Relaxed point defects in Cd2GeSiP4 (I-4)

Each is one defect in a periodic cell, named by the atoms that it adds and removes. Nearby atoms may have rearranged, and its site needn't be the most stable one. Unless it was free, the lattice is the bulk crystal's, which may come from another functional.

One P vacancy (Cd12Ge6P23Si6, charge +3), relaxed in r2SCAN:
47
Lattice="2.8639 -8.5918 -5.3235 2.8639 8.5918 -5.3235 8.5918 -2.8639 5.3235" pbc="T T T"
Cd 5.682 -2.975 -8.052
P 7.269 -1.325 -6.748
P 4.259 1.162 -6.723
P 4.244 -4.513 -6.646
Ge 5.52 -0.427 -5.666
Ge 5.669 -5.732 -5.277
Cd 8.586 -2.926 -5.241
P 4.473 -7.214 -3.955
P 12.682 -4.299 -3.978
P 10.302 -1.532 -4.017
P 4.573 4.213 -4.039
P 6.924 -4.306 -3.928
P 4.525 -1.437 -3.918
Si 5.712 -8.582 -2.707
Cd 2.868 -5.725 -2.663
Si 5.744 -2.888 -2.675
Si 11.453 -2.934 -2.692
Cd 2.819 0.072 -2.684
Cd 8.579 -5.766 -2.61
Cd 8.866 -0.196 -2.47
Si 5.504 3.231 -2.331
P 4.32 -4.063 -1.36
P 10.035 -4.06 -1.362
P 1.428 -1.646 -1.377
P 7.098 -1.622 -1.384
P 10.055 1.699 -1.387
P 7.229 4.097 -1.381
P 10.088 -9.778 -1.343
P 7.083 -7.455 -1.319
P 4.315 1.693 -1.333
Cd 6.005 -5.528 -0.2
Ge 8.623 -8.597 0.002
Cd 11.391 -5.724 0.011
Ge 2.897 -2.807 -0.004
Ge 8.593 -2.82 -0.004
Cd 5.742 0.03 0.005
Cd 11.429 -0.026 -0.021
Ge 8.586 2.817 0.049
Cd 11.451 5.7 -0.021
P 9.781 -7.134 1.4
P 7.413 -4.259 1.415
P 4.081 -1.355 1.354
P 9.782 -1.348 1.357
P 7.359 1.393 1.393
Cd 5.753 -2.753 2.643
Si 8.614 -5.703 2.657
Si 8.589 0.02 2.68

One P vacancy (Cd12Ge6P23Si6, charge -3), loosely relaxed in r2SCAN:
47
Lattice="2.8639 -8.5918 -5.3235 2.8639 8.5918 -5.3235 8.5918 -2.8639 5.3235" pbc="T T T"
Cd 5.849 -3.024 -8.036
Si 8.601 -0.09 -8.004
Cd 5.654 2.836 -7.904
P 7.186 -1.269 -6.751
P 4.23 -4.528 -6.669
P 4.248 1.119 -6.636
Ge 5.667 -5.75 -5.268
Ge 11.42 -0.05 -5.312
Ge 5.756 5.605 -5.303
Cd 2.893 8.538 -5.31
Cd 8.595 -2.753 -5.231
Ge 5.926 0.107 -5.188
Cd 8.577 2.608 -5.185
P 4.538 -1.517 -3.975
P 4.489 -7.234 -3.893
P 6.9 -4.254 -3.947
P 12.711 -4.28 -3.889
P 4.699 4.034 -3.947
P 10.174 -1.334 -3.814
Cd 7.981 0.883 -3.126
Cd 8.594 -5.714 -2.695
Si 11.443 -2.817 -2.695
Cd 8.591 5.65 -2.667
Si 5.698 -2.885 -2.634
Cd 2.939 -0.023 -2.647
Si 5.952 2.666 -2.502
P 7.172 -1.538 -1.559
P 7.168 -7.447 -1.455
P 10.067 -9.84 -1.357
P 10.054 -4.034 -1.388
P 1.42 -1.738 -1.365
P 9.986 1.656 -1.444
P 4.403 -4.182 -1.29
P 4.305 1.702 -1.288
P 7.12 4.132 -1.203
Ge 8.593 -2.756 -0.081
Cd 11.464 0.029 -0.071
Cd 11.435 -5.7 0.006
Cd 5.751 -0.022 -0.044
Ge 8.663 2.898 0.032
P 7.397 -4.305 1.24
P 9.78 -7.127 1.346
P 4.092 -1.444 1.321
P 9.835 -1.379 1.375
P 7.419 1.388 1.355
Si 8.558 -5.715 2.615
Si 8.591 -0.019 2.665

One P vacancy (Cd12Ge6P23Si6, charge +1), relaxed in r2SCAN:
47
Lattice="2.8639 -8.5918 -5.3235 2.8639 8.5918 -5.3235 8.5918 -2.8639 5.3235" pbc="T T T"
Cd 5.688 -2.88 -7.965
Si 8.561 -0.06 -7.985
Cd 5.672 2.822 -7.988
P 4.253 -4.548 -6.672
P 7.155 -1.221 -6.71
P 4.321 1.144 -6.637
Ge 5.693 -5.744 -5.292
Cd 2.899 -2.831 -5.303
Cd 8.527 -2.81 -5.303
Cd 2.874 8.569 -5.325
Ge 5.987 0.184 -5.138
P 12.662 -4.281 -3.97
P 10.303 -1.531 -3.986
P 4.61 -1.44 -4.016
P 4.509 4.219 -4.025
P 4.511 -7.225 -3.941
P 6.928 -4.29 -3.946
Si 5.695 -2.869 -2.697
Cd 2.889 -0.055 -2.744
Cd 8.585 -5.749 -2.642
Si 11.497 -2.893 -2.612
Cd 8.718 -0.134 -2.603
Si 5.538 3.103 -2.452
P 10.073 -9.806 -1.357
P 7.114 -7.463 -1.36
P 4.298 -4.093 -1.382
P 10.046 -4.077 -1.358
P 1.395 -1.672 -1.388
P 7.088 -1.655 -1.39
P 4.305 1.644 -1.374
P 10.012 1.68 -1.424
P 7.133 4.092 -1.352
Cd 5.897 -5.638 -0.178
Cd 11.424 -0.056 -0.096
Ge 8.615 -8.609 0.005
Ge 2.866 -2.853 -0.014
Ge 8.592 -2.841 -0.013
Cd 5.722 0.002 0
Ge 8.572 2.839 0.029
P 9.797 -7.115 1.347
P 4.065 -1.396 1.344
P 7.37 -4.3 1.376
P 9.802 -1.392 1.361
P 7.371 1.373 1.375
Si 8.591 -5.73 2.629
Cd 5.717 -2.818 2.656
Si 8.594 -0.017 2.664

One P vacancy (Cd12Ge6P23Si6, charge -1), loosely relaxed in r2SCAN:
47
Lattice="2.8639 -8.5918 -5.3235 2.8639 8.5918 -5.3235 8.5918 -2.8639 5.3235" pbc="T T T"
Cd 5.797 -3.037 -8.049
Si 8.586 -0.117 -7.998
Cd 5.655 2.79 -7.943
P 7.207 -1.351 -6.773
P 4.248 -4.549 -6.663
P 4.302 1.101 -6.597
Ge 5.706 -5.761 -5.286
Cd 2.881 -2.835 -5.316
Ge 11.475 -0.078 -5.254
Ge 5.724 5.648 -5.299
Cd 2.895 8.54 -5.301
Ge 6.035 0.034 -5.248
Cd 8.61 -2.734 -5.146
P 4.597 -1.464 -4.015
P 4.635 4.054 -3.997
P 4.522 -7.243 -3.907
P 6.921 -4.282 -3.931
P 12.706 -4.301 -3.911
P 10.236 -1.352 -3.76
Cd 7.673 0.772 -2.94
Cd 8.595 -5.765 -2.66
Si 5.712 -2.863 -2.677
Cd 2.937 -0.019 -2.688
Si 11.443 2.842 -2.683
Si 11.482 -2.862 -2.646
Cd 8.566 5.696 -2.607
Si 5.9 2.802 -2.502
P 7.152 -1.563 -1.528
P 9.908 1.631 -1.526
P 7.148 -7.518 -1.362
P 4.323 -4.104 -1.379
P 10.049 -4.068 -1.37
P 1.417 -1.71 -1.371
P 10.076 -9.838 -1.342
P 4.34 1.68 -1.321
P 7.093 4.18 -1.177
Cd 5.968 -5.639 -0.206
Ge 8.598 -2.769 -0.075
Cd 11.401 -0.006 -0.123
Cd 5.737 -0.036 -0.02
Ge 8.619 2.896 0.004
P 9.814 -7.115 1.349
P 4.097 -1.448 1.335
P 7.412 -4.269 1.358
P 9.812 -1.386 1.381
P 7.398 1.377 1.351
Si 8.582 -0.016 2.675

One P vacancy (Cd12Ge6P23Si6, charge +2, atomic moments summing to 0.5 μB), relaxed in r2SCAN:
47
Lattice="2.8639 -8.5918 -5.3235 2.8639 8.5918 -5.3235 8.5918 -2.8639 5.3235" pbc="T T T"
Cd 5.666 -2.942 -8.026
Si 8.569 -0.035 -8.007
Cd 5.696 2.842 -7.988
P 7.194 -1.298 -6.773
P 4.251 -4.534 -6.655
P 4.272 1.161 -6.693
Ge 5.786 -0.073 -5.385
Ge 5.684 -5.735 -5.276
Cd 8.546 -2.847 -5.284
P 12.673 -4.289 -3.98
P 10.303 -1.535 -4.008
P 4.548 -1.45 -3.969
P 4.543 4.205 -4.037
P 4.497 -7.218 -3.942
P 6.932 -4.29 -3.936
Si 5.717 -2.872 -2.688
Si 11.47 -2.923 -2.657
Cd 2.859 0.001 -2.711
Cd 8.577 -5.76 -2.626
Cd 8.818 -0.19 -2.506
Si 5.507 3.191 -2.369
P 4.307 -4.076 -1.377
P 10.04 -4.075 -1.361
P 1.409 -1.662 -1.378
P 7.092 -1.645 -1.377
P 4.308 1.672 -1.351
P 10.035 1.693 -1.403
P 7.184 4.103 -1.358
P 10.077 -9.793 -1.347
P 7.097 -7.465 -1.339
Cd 5.96 -5.573 -0.202
Cd 11.421 -0.046 -0.059
Ge 8.62 -8.599 0.007
Cd 11.445 -5.714 0.005
Ge 2.882 -2.832 -0.008
Ge 8.6 -2.832 -0.004
Cd 0.008 -0.019 -0.009
Cd 5.734 0.021 0.004
Ge 8.578 2.827 0.04
P 4.078 -1.376 1.343
P 9.793 -7.121 1.371
P 7.393 -4.28 1.395
P 9.793 -1.371 1.367
P 7.368 1.383 1.39
Si 8.604 -5.717 2.641
Cd 5.737 -2.784 2.646
Si 8.59 -0.001 2.678

One P vacancy (Cd12Ge6P23Si6, charge -2, atomic moments summing to 0.5 μB), relaxed in r2SCAN:
47
Lattice="2.8639 -8.5918 -5.3235 2.8639 8.5918 -5.3235 8.5918 -2.8639 5.3235" pbc="T T T"
Cd 5.818 -3.026 -8.043
Si 8.608 -0.098 -7.998
Cd 5.67 2.823 -7.916
P 7.213 -1.322 -6.769
P 4.242 -4.542 -6.67
P 4.283 1.11 -6.617
Ge 5.691 -5.756 -5.277
Ge 11.452 -0.065 -5.285
Ge 5.748 5.628 -5.309
Cd 2.901 8.543 -5.311
Cd 8.606 -2.737 -5.167
Ge 5.974 0.032 -5.236
Cd 8.609 2.693 -5.23
P 4.562 -1.504 -3.99
P 4.654 4.056 -3.98
P 4.511 -7.239 -3.899
P 6.909 -4.267 -3.937
P 12.718 -4.293 -3.908
P 10.225 -1.343 -3.78
Cd 7.768 0.899 -3.079
Cd 8.583 -5.741 -2.666
Si 11.475 -2.844 -2.675
Cd 2.938 -0.019 -2.673
Si 5.71 -2.878 -2.642
Cd 8.594 5.675 -2.645
Si 5.907 2.776 -2.494
P 7.172 -1.534 -1.562
P 9.935 1.641 -1.506
P 10.079 -9.833 -1.354
P 7.152 -7.47 -1.39
P 10.059 -4.054 -1.387
P 1.422 -1.726 -1.371
P 4.385 -4.156 -1.307
P 4.329 1.69 -1.305
P 7.109 4.175 -1.187
Ge 8.594 -2.766 -0.094
Cd 11.423 0.01 -0.112
Cd 11.452 -5.705 0.003
Cd 5.754 -0.033 -0.033
Ge 8.639 2.897 0.013
P 7.406 -4.293 1.285
P 4.1 -1.447 1.328
P 9.806 -7.125 1.352
P 9.825 -1.388 1.367
P 7.408 1.387 1.356
Si 8.571 -5.729 2.62
Si 8.593 -0.02 2.661

One Cd vacancy (Cd11Ge6P24Si6, charge -2), loosely relaxed in r2SCAN:
47
Lattice="2.8639 -8.5918 -5.3235 2.8639 8.5918 -5.3235 8.5918 -2.8639 5.3235" pbc="T T T"
Cd 5.734 -2.872 -7.99
P 4.395 1.253 -6.871
P 4.271 -4.533 -6.665
P 7.22 -1.209 -6.699
Ge 5.698 0.016 -5.392
Cd 2.961 2.807 -5.443
Ge 5.71 -5.769 -5.266
Cd 8.603 -2.863 -5.325
Cd 2.927 -8.496 -5.194
Cd 2.818 -2.964 -5.194
P 12.652 -4.256 -3.955
P 6.943 -4.246 -3.962
P 4.536 -1.464 -3.98
P 10.265 -1.491 -3.957
P 6.929 1.47 -3.992
P 4.529 4.26 -3.992
P 4.475 -7.053 -3.764
Si 5.72 -8.575 -2.706
Si 5.701 -2.883 -2.652
Cd 2.855 -0.015 -2.667
Cd 8.6 0.014 -2.692
Si 5.722 2.856 -2.693
Cd 8.578 -5.722 -2.629
Si 11.478 -2.864 -2.617
P 4.183 -4.128 -1.582
P 7.134 -1.669 -1.382
P 4.329 1.665 -1.368
P 10.064 1.673 -1.368
P 7.123 4.054 -1.379
P 10.077 -9.781 -1.34
P 7.119 -7.408 -1.343
P 10.087 -4.092 -1.317
P 1.347 -1.628 -1.335
Cd 5.631 -5.661 -0.132
Ge 2.894 -2.886 -0.085
Ge 8.593 -2.868 -0.002
Cd 5.737 -0.006 -0.008
Ge 8.593 2.861 -0.001
Ge 8.627 -8.542 0.067
P 7.35 -4.337 1.326
P 4.065 -1.404 1.338
P 9.818 -1.373 1.332
P 7.387 1.395 1.378
P 9.857 -7.237 1.575
Si 8.592 -5.728 2.621
Cd 5.74 -2.838 2.665
Si 8.611 -0.002 2.667

One Cd vacancy (Cd11Ge6P24Si6, charge -1, atomic moments summing to 0.5 μB), loosely relaxed in r2SCAN:
47
Lattice="2.8639 -8.5918 -5.3235 2.8639 8.5918 -5.3235 8.5918 -2.8639 5.3235" pbc="T T T"
Cd 5.732 -2.871 -7.993
P 4.356 1.269 -6.876
P 4.28 -4.541 -6.675
P 7.217 -1.208 -6.707
Ge 5.711 0.037 -5.417
Cd 2.944 2.806 -5.414
Ge 5.713 -5.77 -5.273
Cd 8.596 -2.867 -5.341
Ge 11.493 0.01 -5.253
Cd 2.922 -8.493 -5.177
Cd 2.862 -2.941 -5.246
P 12.652 -4.261 -3.958
P 6.946 -4.248 -3.97
P 10.247 -1.499 -3.955
P 4.532 -1.442 -3.999
P 6.921 1.469 -3.988
P 4.522 4.259 -3.99
P 4.492 -7.05 -3.749
Si 5.733 -8.584 -2.695
Si 5.706 -2.872 -2.681
Cd 2.862 -0.005 -2.671
Cd 8.588 0.005 -2.691
Si 5.713 2.858 -2.689
Cd 8.574 -5.726 -2.641
Si 11.47 -2.876 -2.633
Si 11.446 2.875 -2.634
P 4.199 -4.113 -1.558
P 7.118 -1.678 -1.376
P 4.33 1.661 -1.365
P 10.05 1.653 -1.352
P 7.122 4.053 -1.384
P 10.092 -9.795 -1.342
P 7.128 -7.404 -1.334
P 10.081 -4.097 -1.325
P 1.362 -1.608 -1.319
Cd 5.637 -5.688 -0.104
Ge 2.881 -2.877 -0.062
Ge 8.597 -2.871 -0.007
Cd 5.738 -0.001 -0.007
Ge 8.586 2.86 0.002
P 7.376 -4.362 1.321
P 4.077 -1.403 1.344
P 9.811 -1.384 1.335
P 7.385 1.393 1.378
P 9.85 -7.172 1.528
Cd 5.744 -2.856 2.67
Si 8.612 -0.002 2.659

One Si vacancy (Cd12Ge6P24Si5, charge -4), relaxed in r2SCAN:
47
Lattice="2.8639 -8.5918 -5.3235 2.8639 8.5918 -5.3235 8.5918 -2.8639 5.3235" pbc="T T T"
Cd 5.714 -0.01 -10.623
Cd 5.841 -3.003 -8.107
Si 8.581 -0.057 -7.975
Cd 5.681 2.883 -7.878
P 4.257 -4.543 -6.679
P 7.24 -1.323 -6.712
P 4.281 1.149 -6.594
Cd 8.718 -3.03 -5.42
Ge 5.707 -5.872 -5.345
Cd 2.888 -2.858 -5.323
Ge 5.9 -0.03 -5.288
Ge 11.44 -0.009 -5.337
Ge 5.589 5.763 -5.322
Cd 8.426 2.771 -5.201
Cd 3.004 2.982 -5.233
P 6.878 -4.278 -4
P 4.554 -1.466 -3.967
P 4.456 -7.212 -3.855
P 12.709 -4.287 -3.87
P 10.275 -1.499 -3.948
P 4.75 4.217 -3.906
P 6.756 1.474 -3.827
Cd 8.547 0.058 -2.78
Cd 8.573 -5.733 -2.719
Si 5.718 -2.889 -2.666
Si 11.419 2.888 -2.664
Si 11.508 -2.862 -2.632
Cd 2.971 0.135 -2.605
Cd 8.483 5.661 -2.57
P 1.386 -1.563 -1.474
P 4.369 1.869 -1.454
P 7.093 3.869 -1.487
P 10.049 -9.802 -1.387
P 7.094 -7.375 -1.357
P 10.051 -4.063 -1.375
P 7.105 -1.636 -1.376
P 10.075 1.651 -1.359
P 4.308 -4.018 -1.322
Cd 5.631 0.14 -0.106
Ge 8.604 2.985 -0.055
Ge 8.564 -2.843 -0.013
P 7.354 -4.335 1.336
P 4.067 -1.371 1.322
P 9.792 -1.357 1.329
P 7.425 1.418 1.319
P 9.775 -7.111 1.366
Si 8.583 0.018 2.642

One Si vacancy (Cd12Ge6P24Si5, charge -3, atomic moments summing to 0.5 μB), relaxed in r2SCAN:
47
Lattice="2.8639 -8.5918 -5.3235 2.8639 8.5918 -5.3235 8.5918 -2.8639 5.3235" pbc="T T T"
Cd 5.719 -0.02 -10.615
Cd 5.866 -3.027 -8.008
Si 8.579 -0.059 -7.977
Cd 5.688 2.89 -7.908
P 4.259 -4.558 -6.666
P 7.241 -1.288 -6.664
P 4.248 1.175 -6.646
Cd 8.722 -3.033 -5.406
Ge 5.709 -5.875 -5.328
Cd 2.892 -2.842 -5.334
Ge 5.824 0.027 -5.315
Ge 11.449 -0.013 -5.339
Cd 8.501 2.802 -5.262
Cd 2.927 2.933 -5.277
Ge 5.661 5.703 -5.328
P 6.886 -4.276 -4.005
P 4.538 -1.435 -3.969
P 4.732 4.11 -3.958
P 4.457 -7.221 -3.857
P 12.727 -4.302 -3.859
P 10.247 -1.476 -3.949
P 6.735 1.61 -3.899
Cd 8.579 -5.733 -2.724
Si 5.733 -2.863 -2.699
Si 11.483 -2.868 -2.656
Cd 8.513 0.105 -2.725
Cd 2.949 0.112 -2.556
Cd 8.511 5.659 -2.55
P 7.109 3.876 -1.475
P 10.062 -9.808 -1.375
P 7.111 -7.389 -1.372
P 10.044 -4.061 -1.383
P 4.346 -4.027 -1.365
P 1.395 -1.618 -1.416
P 7.092 -1.616 -1.381
P 10.059 1.673 -1.363
P 4.358 1.854 -1.436
Cd 5.61 0.128 -0.084
Ge 8.57 -2.832 -0.023
Ge 8.599 2.986 -0.031
P 7.372 -4.319 1.341
P 4.068 -1.405 1.347
P 7.423 1.406 1.317
P 9.785 -7.107 1.351
P 9.793 -1.38 1.355
Si 8.582 0.014 2.647
Si 8.574 -5.709 2.652

One Ge vacancy (Cd12Ge5P24Si6, charge -4), loosely relaxed in r2SCAN:
47
Lattice="2.8639 -8.5918 -5.3235 2.8639 8.5918 -5.3235 8.5918 -2.8639 5.3235" pbc="T T T"
Cd 5.752 -0.014 -10.598
Si 8.607 -0.119 -7.987
Cd 5.834 -2.704 -7.892
Cd 5.629 2.703 -7.855
P 4.274 -4.497 -6.703
P 7.126 -0.939 -6.624
P 4.296 0.996 -6.547
Cd 8.44 -2.728 -5.438
Cd 2.939 2.793 -5.411
Ge 5.73 -5.74 -5.338
Ge 11.431 0.013 -5.317
Ge 5.746 5.677 -5.335
Cd 2.961 -2.791 -5.194
Cd 8.495 2.71 -5.18
P 4.754 -1.424 -4.069
P 6.676 1.377 -4.055
P 6.917 -4.262 -3.968
P 10.17 -1.439 -3.996
P 4.57 -7.212 -3.939
P 12.617 -4.203 -3.902
P 4.508 4.284 -3.929
Cd 3.026 -0.095 -2.781
Cd 8.454 0.117 -2.773
Cd 8.589 -5.704 -2.66
Si 5.605 -2.9 -2.703
Si 5.827 2.869 -2.709
Si 11.463 2.85 -2.656
Cd 8.595 5.715 -2.659
Si 11.433 -2.715 -2.614
P 10.076 -9.787 -1.354
P 7.131 -7.395 -1.395
P 10.075 -4.065 -1.36
P 1.426 -1.659 -1.379
P 7.12 -1.73 -1.424
P 4.348 1.704 -1.41
P 10.047 1.669 -1.354
P 4.333 -4.172 -1.329
P 7.092 4.127 -1.299
Cd 5.775 0.012 -0.11
Ge 8.582 -2.874 -0.015
Ge 8.604 2.923 0.013
P 4.143 -1.401 1.279
P 7.4 1.396 1.349
P 9.818 -7.135 1.384
P 7.382 -4.372 1.355
P 9.805 -1.414 1.381
Si 8.618 0.002 2.658

One Ge vacancy (Cd12Ge5P24Si6, charge -3, atomic moments summing to 0.5 μB), loosely relaxed in r2SCAN:
47
Lattice="2.8639 -8.5918 -5.3235 2.8639 8.5918 -5.3235 8.5918 -2.8639 5.3235" pbc="T T T"
Cd 5.751 -0.009 -10.619
Cd 5.785 -2.764 -7.954
Si 8.601 -0.079 -8.016
Cd 5.688 2.771 -7.925
P 4.266 -4.49 -6.699
P 7.094 -0.992 -6.714
P 4.324 1.058 -6.66
Ge 5.741 -5.723 -5.353
Cd 8.424 -2.708 -5.372
Ge 11.43 0.005 -5.333
Cd 2.951 2.781 -5.335
Ge 5.743 5.683 -5.339
Cd 2.958 -2.809 -5.174
Cd 8.503 2.725 -5.162
P 4.571 -7.197 -3.971
P 6.901 -4.251 -3.952
P 4.718 -1.423 -4.047
P 10.184 -1.42 -3.963
P 6.7 1.401 -4.027
P 12.619 -4.231 -3.948
P 4.537 4.267 -3.927
Cd 8.584 -5.706 -2.662
Si 5.601 -2.879 -2.684
Si 11.438 -2.788 -2.654
Cd 3.017 -0.092 -2.747
Cd 8.444 0.116 -2.739
Si 5.84 2.872 -2.678
Cd 8.601 5.712 -2.666
Si 11.46 2.841 -2.635
P 10.074 -9.792 -1.363
P 7.114 -7.381 -1.386
P 10.085 -4.087 -1.356
P 1.418 -1.66 -1.368
P 7.119 -1.724 -1.406
P 4.357 1.706 -1.397
P 4.348 -4.165 -1.309
P 10.059 1.631 -1.338
P 7.087 4.161 -1.283
Cd 5.771 0.01 -0.086
Ge 8.59 -2.88 -0.018
Ge 8.59 2.898 -0.009
P 4.127 -1.403 1.293
P 9.791 -7.131 1.371
P 7.402 -4.371 1.364
P 9.808 -1.431 1.389
P 7.405 1.395 1.358
Si 8.622 -0.002 2.659

One interstitial P atom (Cd12Ge6P25Si6, charge +1), loosely relaxed in r2SCAN:
49
Lattice="2.8639 -8.5918 -5.3235 2.8639 8.5918 -5.3235 8.5918 -2.8639 5.3235" pbc="T T T"
Cd 5.691 -0.162 -10.504
P 4.573 -3.532 -8.425
Cd 5.7 2.86 -7.994
Cd 6.811 -2.799 -7.854
P 3.864 -4.536 -6.643
P 4.219 1.254 -6.634
P 7.457 -0.942 -6.515
Ge 5.665 -5.656 -5.433
Cd 8.68 -2.89 -5.27
Ge 5.696 0.04 -5.328
Ge 11.429 -0.01 -5.332
P 4.768 4.124 -4.174
P 6.905 -4.226 -4.061
P 4.499 -7.157 -4.026
P 4.504 -1.444 -3.996
P 6.996 1.396 -3.968
P 10.281 -1.491 -3.929
P 12.486 -4.407 -3.801
Si 5.808 -8.464 -2.73
Cd 8.588 -5.651 -2.728
Si 5.733 -2.848 -2.744
Cd 8.604 -0.062 -2.654
Cd 2.777 -0.015 -2.69
Si 5.797 2.798 -2.737
Si 11.387 2.854 -2.671
Cd 8.503 5.704 -2.704
Si 11.405 -2.835 -2.539
P 4.383 -4.074 -1.469
P 4.24 1.724 -1.5
P 7.21 -7.32 -1.412
P 1.358 -1.692 -1.365
P 7.057 -1.64 -1.386
P 9.996 1.667 -1.382
P 7.07 4.041 -1.405
P 9.959 -9.961 -1.277
P 9.952 -4.015 -1.339
Ge 2.965 -2.852 -0.129
Cd 5.607 0.049 -0.121
Cd 5.718 -5.748 -0.041
Ge 8.476 -2.839 0.011
Ge 8.456 2.796 -0.033
Cd 11.287 -5.597 0.12
Cd 11.339 0.084 0.082
P 4.064 -1.362 1.316
P 7.238 1.337 1.337
P 9.736 -7.14 1.395
P 7.322 -4.342 1.361
P 9.693 -1.399 1.375
Si 8.355 -0.137 2.661

One interstitial P atom (Cd12Ge6P25Si6, charge +3), loosely relaxed in r2SCAN:
49
Lattice="2.8639 -8.5918 -5.3235 2.8639 8.5918 -5.3235 8.5918 -2.8639 5.3235" pbc="T T T"
Cd 5.724 -2.874 -8.018
Si 8.465 0 -8.038
Cd 5.734 2.833 -7.973
P 4.283 -4.506 -6.683
P 7.158 -1.21 -6.712
P 4.263 1.213 -6.684
Ge 5.734 -5.738 -5.362
Cd 8.557 -2.834 -5.352
Cd 2.892 -2.89 -5.295
Ge 5.721 0.008 -5.345
Cd 2.897 2.895 -5.344
Cd 2.866 8.432 -5.256
Ge 11.428 -0.002 -5.078
P 4.471 -7.187 -4.03
P 6.91 -4.257 -4.009
P 4.54 -1.461 -3.98
P 6.955 1.463 -3.991
P 4.549 4.295 -3.983
P 12.592 -4.284 -3.926
P 10.181 -1.51 -3.891
P 8.568 -8.581 -2.709
Si 5.735 -2.865 -2.716
Cd 2.875 -0.011 -2.724
Si 5.732 2.867 -2.729
Cd 8.577 -5.502 -2.626
Si 11.448 -2.858 -2.62
Cd 8.575 0.039 -2.647
Si 11.459 2.856 -2.602
Cd 8.617 5.533 -2.637
P 4.303 1.697 -1.459
P 10.01 -9.714 -1.35
P 7.136 -7.464 -1.362
P 4.354 -4.066 -1.418
P 7.173 -1.721 -1.421
P 1.446 -1.647 -1.377
P 10.111 -4.056 -1.286
P 10.032 1.665 -1.336
P 7.055 4.049 -1.342
Cd 5.732 -0.004 -0.343
Ge 2.895 -2.904 -0.053
Ge 8.622 -2.845 0.017
Ge 8.552 2.893 -0.019
Cd 5.692 -5.618 0.069
P 9.839 -1.375 1.347
P 9.826 -7.096 1.441
P 7.45 -4.35 1.359
P 4.151 -1.306 1.393
P 7.3 1.31 1.435
Si 8.696 -0.006 2.653

One interstitial P atom (Cd12Ge6P25Si6, charge -1), loosely relaxed in r2SCAN:
49
Lattice="2.8639 -8.5918 -5.3235 2.8639 8.5918 -5.3235 8.5918 -2.8639 5.3235" pbc="T T T"
Cd 5.659 -2.649 -8.186
Si 8.629 -0.163 -7.935
P 4.283 1.216 -6.744
P 7.171 -1.295 -6.647
P 3.904 -4.9 -5.735
Cd 8.642 -2.898 -5.31
Ge 5.747 0.039 -5.346
Cd 2.976 -2.656 -5.183
Ge 5.885 -5.714 -5.023
P 12.617 -4.1 -4.153
P 4.524 4.323 -4.063
P 10.261 -1.422 -3.981
P 6.926 1.525 -3.99
P 4.65 -7.3 -3.834
P 7.116 -4.235 -3.78
P 4.584 -1.297 -3.847
Cd 2.897 -5.74 -2.756
Si 5.769 -2.827 -2.697
Si 11.467 -2.838 -2.733
Cd 8.573 0.034 -2.702
Cd 2.73 0.13 -2.702
Si 5.674 2.921 -2.736
Cd 8.668 -5.863 -2.566
P 1.744 3.695 -2.43
P 10.11 -9.736 -1.515
P 4.355 -4.05 -1.461
P 7.114 4.13 -1.488
P 10.167 -4.145 -1.45
P 1.393 -1.655 -1.43
P 7.142 -1.669 -1.398
P 10.03 1.692 -1.387
P 4.219 1.794 -1.429
P 7.121 -7.48 -1.34
Ge 8.597 -2.995 -0.169
Cd 5.577 0.016 -0.231
Cd 5.712 -5.735 -0.078
Ge 2.893 -2.866 -0.099
Cd 0.117 0.145 -0.103
Ge 8.532 2.927 -0.101
Ge 8.665 -8.597 -0.034
Cd 11.446 0 -0.048
P 9.684 -1.467 1.124
P 7.199 1.437 1.099
P 7.38 -4.375 1.269
P 4.097 -1.424 1.285
P 9.793 -7.077 1.357
Si 8.436 0.004 2.232
Si 8.554 -5.729 2.622
Cd 5.79 -2.835 2.557

One interstitial P atom (Cd12Ge6P25Si6, charge -3), loosely relaxed in r2SCAN:
49
Lattice="2.8639 -8.5918 -5.3235 2.8639 8.5918 -5.3235 8.5918 -2.8639 5.3235" pbc="T T T"
Cd 5.782 2.841 -7.954
Cd 5.869 -2.756 -7.886
Si 8.693 -0.05 -7.923
P 4.269 -4.551 -6.851
P 4.285 1.288 -6.562
P 7.355 -1.221 -6.544
Cd 2.954 -2.88 -5.464
Ge 5.659 -5.72 -5.345
Ge 11.561 -0.087 -5.294
Ge 5.789 0.029 -5.321
Cd 8.767 -2.985 -5.243
Cd 8.563 2.917 -5.166
Cd 3.07 8.449 -5.188
P 6.906 -4.24 -3.984
P 4.532 -1.443 -3.996
P 4.473 4.353 -4.039
P 4.629 -7.228 -3.863
P 12.828 -4.218 -3.852
P 10.383 -1.534 -3.912
P 6.876 1.51 -3.897
P 11.315 -5.954 -3.621
P 9.541 -7.641 -3.253
Cd 8.691 0.001 -2.777
Cd 2.858 0.13 -2.776
Si 5.743 -2.835 -2.696
Si 5.642 2.986 -2.724
Si 11.666 -2.856 -2.629
Cd 8.274 -5.614 -2.353
P 10.149 1.728 -1.579
P 10.136 -4.086 -1.469
P 1.523 -1.632 -1.456
P 7.143 4.07 -1.512
P 4.39 -4.059 -1.361
P 7.187 -1.66 -1.447
P 4.295 1.741 -1.416
P 10.18 -10.029 -1.157
P 7.027 -7.477 -1.105
Ge 8.049 2.128 -0.468
Cd 5.944 0.191 -0.209
Ge 8.7 -2.825 -0.083
Ge 2.932 -2.81 -0.016
Cd 11.365 0.146 -0.045
P 9.944 -7.13 1.289
P 7.517 -4.289 1.311
P 4.185 -1.317 1.277
P 9.718 -1.269 1.324
Si 8.727 -5.731 2.554
Cd 5.804 -2.827 2.634
Si 8.419 -0.073 2.766
